Relaxed structures: amorphous C80Si20 at 2.599 g/cm³

A learned potential made each cell by melting and quenching, and DFT then relaxed it at 0 K.

A cell of the glass, at a fixed density (C80Si20), relaxed in r2SCAN+rVV10:
100
Lattice="9.9085 0 0 0 9.9085 0 0 0 9.9085" pbc="T T T"
C 1.801 9.101 0.144
C 0.39 5.302 0.2
C 4.407 7.262 0.241
Si 6.199 0.269 0.314
C 8.782 7.49 0.296
C 2.986 0.135 0.449
C 2.664 4.319 0.532
C 6.95 2.991 0.582
C 7.452 1.627 0.677
C 0.369 1.355 1.222
C 4.136 9.512 1.228
C 9.692 7.334 1.334
C 0.475 6.111 1.371
C 4.586 8.138 1.409
Si 4.597 2.503 1.515
C 4.995 0.673 1.715
C 6.27 5.705 1.744
C 2.426 4.024 1.844
Si 2.094 1.21 1.919
Si 1.094 8.481 1.94
C 7.98 1.139 2.001
Si 6.403 3.927 2.074
C 9.379 1.196 2.311
C 2.994 2.821 2.491
C 5.49 7.917 2.601
Si 1.374 5.245 2.737
C 6.233 6.726 2.802
C 7.175 0.6 2.946
C 5.718 0.467 3.005
C 1.409 0.078 3.285
C 1.998 7.748 3.374
C 0.017 0.53 3.467
C 2.474 6.47 3.603
C 5.457 9.025 3.683
Si 7.931 3.672 3.779
C 6.9 6.556 4.151
C 7.622 0.423 4.341
Si 3.454 3.16 4.3
Si 0.355 3.861 4.322
C 2.085 8.985 4.284
Si 5.362 1.782 4.423
C 3.447 6.16 4.549
C 9.046 0.059 4.573
C 7.39 5.273 4.648
Si 3.952 9.009 4.837
C 7.198 1.852 4.901
C 3.908 4.886 4.913
C 6.553 9.067 4.903
C 7.158 7.68 5.146
Si 9.276 5.651 5.441
C 3.982 7.18 5.521
Si 9.144 8.095 5.477
C 1.309 8.799 5.637
C 4.787 0.602 5.836
C 9.401 0.46 6.019
C 7.872 2.438 6.001
C 4.643 4.952 6.098
C 7.611 5.095 6.183
C 5.975 9.732 6.163
C 9.101 1.832 6.434
Si 2.831 2.524 6.415
C 0.885 0.12 6.486
C 4.866 6.387 6.611
C 3.003 7.228 6.623
C 1.841 7.903 6.646
C 7.316 3.626 6.751
Si 6.729 6.64 6.832
C 4.389 1.68 6.864
C 1.51 1.411 7.035
C 0.291 2.367 7.122
Si 5.428 3.619 7.057
C 8.949 9.233 7.096
C 6.49 0.022 7.447
C 3.786 6.854 7.695
C 0.437 9.288 7.829
C 0.32 3.591 7.863
C 2.81 3.648 7.874
C 1.37 8.151 7.935
C 7.854 9.701 7.987
C 4.385 1.053 8.219
C 7.803 3.38 8.223
C 1.975 0.987 8.406
C 1.583 4.069 8.363
C 9.059 4.118 8.414
C 5.581 0.459 8.507
C 7.065 6.86 8.693
Si 8.365 1.458 8.918
C 5.549 4.335 8.878
C 3.19 0.883 9.008
C 3.479 7.356 9.027
C 0.925 0.169 9.088
C 2.194 8.036 9.058
C 6.772 3.587 9.258
C 9.154 5.274 9.277
Si 3.95 3.549 9.399
C 8.358 6.415 9.365
Si 7.515 8.518 9.452
C 1.537 4.666 9.656
C 0.02 1.095 9.803
Si 5.782 6.037 9.864

A cell of the glass, at a fixed density (C80Si20), relaxed in r2SCAN+rVV10:
100
Lattice="9.9085 0 0 0 9.9085 0 0 0 9.9085" pbc="T T T"
C 2.332 6.874 0.031
C 9.736 6.476 0.095
C 8.146 4.63 0.196
C 3.873 4.897 0.247
C 0.978 7.427 0.354
C 7.588 3.222 0.487
C 9.485 5.146 0.499
C 2.707 5.559 0.556
C 4.586 3.615 0.657
C 8.613 2.188 0.916
Si 1.275 4.36 1.069
C 5.364 0.241 1.378
C 6.733 0.081 1.515
Si 2.122 0.667 1.455
Si 4.201 1.829 1.471
C 6.686 3.263 1.732
C 7.735 1.173 1.804
C 4.556 9.007 1.781
C 5.498 3.973 1.856
C 7.414 8.743 1.901
C 3.164 9.134 1.934
C 8.851 9.006 2.149
Si 0.502 7.932 2.194
C 6.655 7.626 2.316
C 5.22 7.807 2.262
C 8.842 0.434 2.441
C 7.154 2.312 2.677
Si 8.977 2.979 2.693
C 4.381 6.796 2.838
C 7.154 6.37 2.922
C 2.4 8.345 2.932
Si 1.719 3.084 3.079
C 9.822 6.466 3.115
C 1.288 1.213 3.173
Si 5.531 5.304 3.232
C 8.434 5.878 3.221
C 3.087 7.065 3.241
C 9.6 1.281 3.353
Si 4.551 1.933 3.806
C 8.555 4.455 3.778
C 0.92 5.82 3.787
C 6.495 2.141 3.978
C 2.311 6.237 4.214
C 2.043 0.62 4.34
C 3.196 3.179 4.262
C 2.419 9.127 4.302
C 8.752 0.97 4.594
Si 0.388 4.291 4.557
Si 3.652 4.91 4.727
C 7.334 1.29 4.844
Si 7.066 3.857 4.838
Si 4.213 9.711 4.864
C 1.907 7.022 5.47
C 2.032 8.36 5.496
C 2.59 2.778 5.644
C 1.921 1.368 5.683
C 9.346 0.677 5.846
C 0.489 1.641 6.016
C 1.415 3.764 6.016
C 7.098 1.068 6.243
C 6.908 6.696 6.219
C 0.212 2.944 6.328
C 8.149 6.436 6.346
C 5.818 6.078 6.536
C 3.745 3.102 6.585
C 3.859 4.592 6.597
C 9.256 5.8 6.67
C 3.6 9.616 6.715
C 8.343 0.804 6.804
Si 8.586 3.939 6.793
C 2.118 9.027 6.822
C 2.346 0.572 6.894
Si 1.033 6.579 7.045
C 4.998 5.297 7.186
C 6.097 1.181 7.418
Si 2.132 4.697 7.442
C 4.503 9.136 7.765
Si 4.558 2.184 7.916
C 5.778 9.699 7.925
C 1.649 8.19 8.04
C 8.378 0.958 8.281
C 7.094 1.751 8.43
C 4.146 7.965 8.523
Si 2.472 1.275 8.649
C 6.799 8.99 8.577
C 8.147 9.448 8.71
C 2.81 7.616 8.824
Si 1.37 3.22 9.018
C 6.469 7.708 8.992
Si 5.306 5.378 9.1
C 5.189 7.227 9.066
C 9.142 8.572 9.065
C 6.696 2.715 9.314
C 5.342 3.201 9.268
C 7.476 6.795 9.344
C 0.736 8.698 9.267
Si 9.725 1.605 9.418
C 8.763 7.252 9.402
C 7.144 5.48 9.634
C 1.172 0.25 9.746

A cell of the glass, at a fixed density (C80Si20), relaxed in r2SCAN+rVV10:
100
Lattice="9.9085 0 0 0 9.9085 0 0 0 9.9085" pbc="T T T"
C 3.675 6.847 0.089
C 8.217 6.1 0.239
C 0.536 5.637 0.267
C 0.804 0.388 0.377
C 9.75 8.038 0.448
C 5.064 9.839 0.365
C 6.123 4.458 0.574
Si 7.383 1.445 0.865
Si 7.961 4.344 0.906
C 3.765 4.619 0.96
C 4.961 4.083 1.339
C 3.245 7.351 1.34
C 0.578 3.125 1.403
C 4.164 9.792 1.509
C 0.081 0.727 1.567
C 9.076 8.317 1.603
Si 0.952 4.849 1.835
C 3.241 8.696 1.811
C 2.795 4.941 2.045
C 0.07 2.076 2.134
C 9.153 9.608 2.115
C 2.84 6.44 2.412
Si 7.963 7.002 2.364
C 4.018 0.831 2.594
C 7.162 1.1 2.686
C 5.204 3.641 2.744
C 2.454 9.065 2.972
C 8.132 9.864 3.145
Si 5.51 1.784 3.173
Si 8.336 4.259 3.255
C 1.679 6.834 3.263
C 2.903 0.44 3.42
C 9.299 2.381 3.436
C 2.878 4.183 3.369
Si 6.165 5.267 3.454
C 0.833 5.636 3.523
C 1.503 8.163 3.642
C 4.07 3.631 3.725
C 9.252 5.852 3.737
C 8.22 1.322 3.81
C 7.614 8.555 3.778
Si 3.988 6.567 4.089
C 1.674 4.463 4.283
C 0.509 8.546 4.714
Si 0.647 2.916 4.788
Si 8.794 7.398 4.772
C 4.345 8.18 4.77
Si 6.073 8.601 4.781
Si 2.063 0.992 5.045
C 5.562 2.166 4.996
C 4.619 3.225 5.089
C 7.837 1.268 5.255
C 0.58 9.75 5.392
Si 2.87 5.141 5.649
Si 6.832 5.978 5.742
C 6.682 1.799 5.811
C 4.295 4.096 6.122
C 4.201 8.513 6.33
Si 9.01 0.517 6.545
Si 8.98 3.55 6.493
C 7.296 4.404 6.549
C 5.748 8.509 6.598
Si 3.357 0.337 6.957
C 6.062 7.075 7.144
C 3.638 7.367 7.135
C 6.423 3.627 7.257
C 2.106 5.471 7.292
C 6.866 2.167 7.361
C 2.305 6.963 7.367
C 4.933 4.006 7.518
C 8.462 2.129 7.628
Si 0.277 5.174 7.566
C 8.254 9.079 7.568
C 4.515 1.527 7.799
C 8.473 7.732 7.791
C 4.79 6.693 7.873
C 1.195 7.655 7.883
C 4.056 2.831 7.999
C 7.26 6.961 8.05
Si 6.425 9.407 7.995
C 9.757 6.944 8.12
C 5.946 1.254 8.218
C 2.148 0.062 8.347
C 2.769 3.21 8.482
C 4.812 5.279 8.506
C 2.416 4.699 8.647
C 1.35 8.844 8.568
C 7.183 6.1 9.129
C 1.871 2.402 9.189
C 4.552 7.568 9.151
C 1.757 1.013 9.337
C 0.948 4.596 9.256
C 5.226 8.785 9.325
Si 8.826 2.635 9.397
C 6.05 5.255 9.367
C 3.589 5.339 9.537
C 9.564 6.72 9.705
C 5.938 1.087 9.829
C 0.748 3.155 9.804
C 0.595 9.017 9.763

A cell of the glass, at a fixed density (C80Si20), relaxed in r2SCAN+rVV10:
100
Lattice="9.9085 0 0 0 9.9085 0 0 0 9.9085" pbc="T T T"
C 0.008 2.85 0.212
C 5.599 2.95 0.208
C 0.393 8.96 0.203
C 8.422 4.789 0.426
C 0.492 0.479 0.535
C 6.213 1.711 0.644
Si 1.701 5.565 0.838
C 5.381 4.143 1.074
Si 3.963 5.408 1.099
Si 7.375 7.131 1.217
Si 0.667 7.584 1.403
C 0.569 3.173 1.466
C 1.325 0.863 1.627
Si 4.554 8.437 1.638
C 7.798 4.299 1.715
C 6.371 4.791 1.765
C 9.043 5.221 1.767
C 1.458 2.234 1.996
C 6.501 1.658 2.08
C 0.472 4.553 2.066
C 9.013 6.703 2.139
C 4.649 6.663 2.344
C 2.048 9.752 2.337
C 6.143 6.143 2.418
C 3.463 9.736 2.496
C 4.215 0.951 2.79
C 2.446 2.756 2.822
Si 7.734 2.818 2.821
C 1.329 8.555 2.828
Si 6.473 9.115 2.813
C 5.694 0.939 3.065
C 3.701 2.216 3.071
C 1.309 4.884 3.301
C 2.432 4.079 3.37
C 8.711 1.568 3.735
C 4.462 3.208 3.71
C 4.106 6.853 3.787
Si 8.478 9.664 3.764
C 3.734 4.353 3.909
Si 2.378 7.513 3.915
C 0.184 8.759 3.873
Si 9.429 6.886 4.022
Si 6.287 5.521 4.245
C 1.227 6.04 4.241
C 6.967 3.718 4.281
C 5.756 1.395 4.451
C 4.416 5.535 4.532
C 5.625 2.884 4.561
Si 5.221 8.212 4.569
C 8.589 1.49 5.116
C 0.657 9.019 5.214
C 8.391 6.813 5.444
C 2.068 8.671 5.436
C 7.82 3.658 5.514
C 2.929 0.011 5.59
C 8.38 0.108 5.648
C 5.445 0.716 5.724
C 4.373 9.503 5.715
C 5.082 3.085 5.934
C 7.154 6.068 5.877
C 2.453 1.208 5.955
C 8.495 2.547 6.048
C 4.196 5.513 6.044
Si 2.192 5.958 6.125
C 9.672 9.476 6.241
C 7.592 4.725 6.337
C 2.062 2.362 6.363
C 5.182 1.908 6.594
C 4.633 4.205 6.633
C 2.308 7.793 6.697
Si 6.836 9.761 6.749
C 1.681 3.481 6.868
Si 8.843 7.716 6.904
C 4.918 6.478 7.1
Si 4.11 8.184 7.141
C 1.394 4.728 7.235
C 6.535 6.649 7.262
C 8.919 2.421 7.426
C 0.255 0.107 7.54
C 7.066 8.095 7.586
C 7.788 4.598 7.679
C 5.421 1.922 7.957
C 4.705 4.254 8.04
C 9.67 1.302 8.116
C 8.564 3.553 8.192
C 6.267 0.853 8.301
C 4.501 5.699 8.342
Si 1.344 8.548 8.323
C 7.249 5.729 8.383
C 9.831 7.263 8.419
Si 0.562 5.427 8.743
C 5.173 3.079 8.755
C 9.231 8.364 9.342
C 9.244 3.94 9.414
C 4.073 6.367 9.437
Si 3.683 8.211 9.404
Si 7.421 8.776 9.41
C 6.644 0.659 9.615
C 0.061 1.537 9.557
C 7.556 5.86 9.71
